Relaxed crystal structures

BaV10O17 (C2/c), relaxed in r2SCAN+U:
{"group": "C2/c", "cell": {"a": 18.831, "b": 5.963, "c": 14.054, "beta": 129.77}, "sites": [["Ba", "4e", 0, 0.1212, 0.25], ["V", "8f", 0.0889, 0.3694, 0.1026], ["V", "8f", 0.0919, 0.3692, 0.9148], ["V", "8f", 0.093, 0.1233, 0.5926], ["V", "8f", 0.2283, 0.3784, 0.8805], ["V", "8f", 0.233, 0.1256, 0.3922], ["O", "4e", 0, 0.6287, 0.25], ["O", "8f", 0.0347, 0.1346, 0.9619], ["O", "8f", 0.0404, 0.3886, 0.4633], ["O", "8f", 0.1289, 0.1176, 0.2121], ["O", "8f", 0.1427, 0.3709, 0.7192], ["O", "8f", 0.1741, 0.137, 0.9194], ["O", "8f", 0.1739, 0.3904, 0.4184], ["O", "8f", 0.1943, 0.3674, 0.1025], ["O", "8f", 0.2019, 0.1283, 0.6076]]}

MgVO2 (I41/amd), relaxed in r2SCAN+U:
{"group": "I4_1/amd", "origin": 1, "cell": {"a": 4.288, "c": 8.461}, "sites": [["V", "4a", 0, 0, 0], ["Mg", "4b", 0, 0, 0.5], ["O", "8e", 0, 0, 0.2565]]}

Mg3V2O5 (C2/m), relaxed in r2SCAN+U:
{"group": "I2/m", "cell": {"a": 6.716, "b": 4.276, "c": 6.706, "beta": 89.31}, "sites": [["Mg", "2a", 0, 0, 0], ["Mg", "4i", 0.2019, 0, 0.5996], ["V", "4i", 0.602, 0, 0.8029], ["O", "2b", 0, 0.5, 0], ["O", "4i", 0.2908, 0, 0.8964], ["O", "4i", 0.093, 0, 0.3036]]}

Mg3V2O5 (C2/m), relaxed in r2SCANh:
{"group": "I2/m", "cell": {"a": 6.691, "b": 4.258, "c": 6.678, "beta": 89.26}, "sites": [["Mg", "2a", 0, 0, 0], ["Mg", "4i", 0.2019, 0, 0.5996], ["V", "4i", 0.6023, 0, 0.8031], ["O", "2b", 0, 0.5, 0], ["O", "4i", 0.2912, 0, 0.8964], ["O", "4i", 0.093, 0, 0.3035]]}

V2SiO4 (Pnma), relaxed in r2SCAN+U:
{"group": "Pbnm", "cell": {"a": 4.862, "b": 10.484, "c": 6.076}, "sites": [["V", "4a", 0, 0, 0], ["V", "4c", 0.9939, 0.2727, 0.25], ["Si", "4c", 0.428, 0.0948, 0.25], ["O", "4c", 0.7605, 0.095, 0.25], ["O", "4c", 0.2066, 0.45, 0.25], ["O", "8d", 0.2786, 0.1615, 0.0363]]}

AlV2O2(BO3) (Pbam), relaxed in r2SCAN+U:
{"group": "Pbam", "cell": {"a": 9.652, "b": 12.149, "c": 2.873}, "sites": [["V", "2a", 0, 0, 0], ["V", "2d", 0, 0.5, 0.5], ["V", "4g", -0.0047, 0.2782, 0], ["Al", "4h", 0.2409, 0.1136, 0.5], ["B", "4h", 0.2666, 0.3606, 0.5], ["O", "4h", 0.8385, 0.0405, 0.5], ["O", "4g", 0.3695, 0.0787, 0], ["O", "4h", 0.3364, 0.2612, 0.5], ["O", "4g", 0.1244, 0.142, 0], ["O", "4h", 0.1251, 0.3587, 0.5]]}

LiMg4AlV4O10 (P-1), relaxed in r2SCAN+U:
{"group": "P-1", "cell": {"a": 5.214, "b": 5.113, "c": 7.978, "alpha": 70.69, "beta": 77.25, "gamma": 100}, "sites": [["Al", "1a", 0, 0, 0], ["Li", "1f", 0.5, 0, 0.5], ["V", "2i", 0.5022, 0.7945, 0.9011], ["V", "2i", 0.0051, 0.8045, 0.4022], ["Mg", "2i", 0.5009, 0.5995, 0.3079], ["Mg", "2i", 0.0109, 0.6054, 0.7938], ["O", "2i", 0.2278, -0.0014, 0.776], ["O", "2i", 0.2297, 0.3771, 0.9499], ["O", "2i", 0.2278, 0.8093, 0.1391], ["O", "2i", 0.7403, 0.3952, 0.4492], ["O", "2i", 0.7505, 0.7742, 0.6602]]}

LiMg7AlV6O15 (P1), relaxed in r2SCAN+U:
{"group": "P1", "cell": {"a": 5.221, "b": 7.916, "c": 7.923, "alpha": 107.69, "beta": 109.23, "gamma": 70.83}, "sites": [["Al", "1a", 0, 0, 0.0003], ["Li", "1a", 0.004, 0.3404, 0.6577], ["Mg", "1a", 0.0009, 0.6663, 0.3345], ["V", "1a", 0.4081, 0.3328, 0.4699], ["V", "1a", 0.4067, 0.6658, 0.1333], ["V", "1a", 0.4025, 0.0001, 0.7992], ["V", "1a", 0.5971, 0.6678, 0.534], ["V", "1a", 0.5956, 0.002, 0.2001], ["V", "1a", 0.5941, 0.3345, 0.8636], ["Mg", "1a", 0.8066, 0.6602, 0.93], ["Mg", "1a", 0.8052, 0.007, 0.6003], ["Mg", "1a", 0.8054, 0.3351, 0.2747], ["Mg", "1a", 0.1944, 0.3344, 0.0588], ["Mg", "1a", 0.194, 0.6613, 0.7303], ["Mg", "1a", 0.1999, 0.0044, 0.4046], ["O", "1a", 0.0021, 0.1489, 0.8521], ["O", "1a", -0.0004, 0.5052, 0.495], ["O", "1a", -0.0006, 0.8448, 0.1548], ["O", "1a", 0.1808, 0.157, 0.2175], ["O", "1a", 0.8193, 0.8416, 0.7847], ["O", "1a", 0.364, 0.8424, 0.9637], ["O", "1a", 0.6335, 0.1588, 0.0371], ["O", "1a", 0.1905, 0.4997, 0.8981], ["O", "1a", 0.8123, 0.166, 0.4353], ["O", "1a", 0.4109, 0.1573, 0.6275], ["O", "1a", 0.5881, 0.5131, 0.7077], ["O", "1a", 0.1867, 0.8347, 0.5599], ["O", "1a", 0.8139, 0.5032, 0.1038], ["O", "1a", 0.3982, 0.4936, 0.2918], ["O", "1a", 0.6063, 0.8383, 0.3724]]}

LiMg4AlV4O10 (C2/m), relaxed in r2SCAN+U:
{"group": "C2/m", "cell": {"a": 13.277, "b": 8.52, "c": 6.659, "beta": 89.26}, "sites": [["Al", "4i", 0.8003, 0, 0.201], ["Li", "4i", 0.3016, 0, 0.193], ["V", "4i", 0.0997, 0, 0.3926], ["V", "4i", 0.5992, 0, 0.402], ["V", "8j", 0.347, 0.2501, 0.8989], ["Mg", "2a", 0, 0, 0], ["Mg", "2b", 0, 0.5, 0], ["Mg", "4f", 0.25, 0.25, 0.5], ["Mg", "8j", 0.0507, 0.2542, 0.7026], ["O", "4i", 0.9429, 0, 0.2911], ["O", "4i", 0.4487, 0, 0.2879], ["O", "4i", 0.1502, 0, 0.0742], ["O", "4i", 0.6624, 0, 0.1054], ["O", "4i", 0.2453, 0, 0.519], ["O", "4g", 0, 0.2507, 0], ["O", "8j", 0.8022, 0.226, 0.2084], ["O", "8j", 0.0986, 0.2496, 0.4067]]}

LiMg2AlV4O8 (C222), relaxed in r2SCAN+U:
{"group": "C222", "cell": {"a": 6.037, "b": 8.312, "c": 6.045}, "sites": [["Al", "2a", 0, 0, 0], ["Li", "2c", 0.5, 0, 0.5], ["V", "2b", 0, 0.5, 0], ["V", "2d", 0, 0, 0.5], ["V", "4k", 0.25, 0.25, 0.2516], ["Mg", "4k", 0.25, 0.25, 0.7414], ["O", "8l", 0.2247, 0.9937, 0.2242], ["O", "4g", 0, 0.2358, 0], ["O", "4h", 0, 0.2588, 0.5]]}

LiMg2AlV4O8 (I-42d), relaxed in r2SCAN+U:
{"group": "I-42d", "cell": {"a": 6.039, "c": 16.637}, "sites": [["Al", "4a", 0, 0, 0], ["Li", "4b", 0, 0, 0.5], ["V", "8c", 0, 0, 0.2493], ["V", "8d", 0.2513, 0.25, 0.125], ["Mg", "8d", 0.7416, 0.25, 0.125], ["O", "16e", 0.2255, 0.2246, 0.9969], ["O", "8c", 0, 0, 0.1171], ["O", "8c", 0, 0, 0.3782]]}

LiMg2AlV4O8 (I4/mmm), relaxed in r2SCAN+U:
{"group": "I4/mmm", "cell": {"a": 5.987, "c": 8.548}, "sites": [["Al", "2a", 0, 0, 0], ["Li", "2b", 0, 0, 0.5], ["Mg", "4c", 0, 0.5, 0], ["V", "8f", 0.25, 0.25, 0.25], ["O", "8h", 0.2327, 0.2327, 0], ["O", "4e", 0, 0, 0.2213], ["O", "4d", 0, 0.5, 0.25]]}

LiMg4AlV4O10 (P21/m), relaxed in r2SCAN+U:
{"group": "P2_1/m", "cell": {"a": 6.629, "b": 8.521, "c": 6.662, "beta": 89.26}, "sites": [["Al", "2e", 0.3992, 0.25, 0.7986], ["Li", "2e", 0.6025, 0.25, 0.1933], ["V", "2e", 0.2018, 0.25, 0.3906], ["V", "2e", 0.8037, 0.25, 0.5971], ["V", "4f", 0.6942, -0.0013, 0.8991], ["Mg", "2e", 0.9918, 0.25, 0.9976], ["Mg", "2d", 0.5, 0, 0.5], ["Mg", "4f", 0.1013, -0.0034, 0.7025], ["O", "2e", 0.8975, 0.25, 0.2875], ["O", "2e", 0.1151, 0.25, 0.7074], ["O", "2e", 0.3008, 0.25, 0.0715], ["O", "2e", 0.6784, 0.25, 0.894], ["O", "2e", 0.494, 0.25, 0.52], ["O", "2a", 0, 0, 0], ["O", "4f", 0.3958, 0.024, 0.7914], ["O", "4f", 0.1972, -0.0002, 0.4066]]}

LiMg4AlV4O10 (P-1), relaxed in r2SCAN+U:
{"group": "P-1", "cell": {"a": 5.21, "b": 8.512, "c": 14.165, "alpha": 80.96, "beta": 86.42, "gamma": 65.76}, "sites": [["Al", "1a", 0, 0, 0], ["Li", "1c", 0, 0.5, 0], ["Al", "2i", 0.1898, 0.6702, 0.1302], ["Li", "2i", 0.1844, 0.1802, 0.1332], ["V", "2i", 0.5937, 0.8376, 0.0649], ["V", "2i", 0.5923, 0.337, 0.0665], ["V", "2i", 0.4052, 0.8376, 0.262], ["V", "2i", 0.4013, 0.3359, 0.2638], ["V", "2i", 0.5953, 0.0032, 0.399], ["V", "2i", 0.5926, 0.5031, 0.398], ["Mg", "2i", 0.7977, 0.0086, 0.1988], ["Mg", "2i", 0.8044, 0.4981, 0.1964], ["Mg", "2i", -0.0026, 0.6694, 0.3327], ["Mg", "2i", 0.0036, 0.1686, 0.3297], ["Mg", "2i", 0.1986, 0.8351, 0.4657], ["Mg", "2i", 0.1982, 0.3337, 0.4655], ["O", "2i", 0.0086, 0.7682, 0.0066], ["O", "2i", 0.6459, 0.0744, 0.0625], ["O", "2i", 0.5595, 0.5936, 0.076], ["O", "2i", 0.182, 0.9052, 0.1259], ["O", "2i", 0.1825, 0.4498, 0.1294], ["O", "2i", 0.8073, 0.2517, 0.2006], ["O", "2i", 0.8278, 0.7469, 0.1968], ["O", "2i", 0.4004, 0.087, 0.2613], ["O", "2i", 0.3801, 0.5952, 0.2559], ["O", "2i", 0.0032, 0.918, 0.3312], ["O", "2i", -0.0039, 0.4204, 0.3317], ["O", "2i", 0.6016, 0.2501, 0.403], ["O", "2i", 0.6031, 0.75, 0.4011], ["O", "2i", 0.1868, 0.0878, 0.4642], ["O", "2i", 0.1885, 0.5868, 0.4652]]}
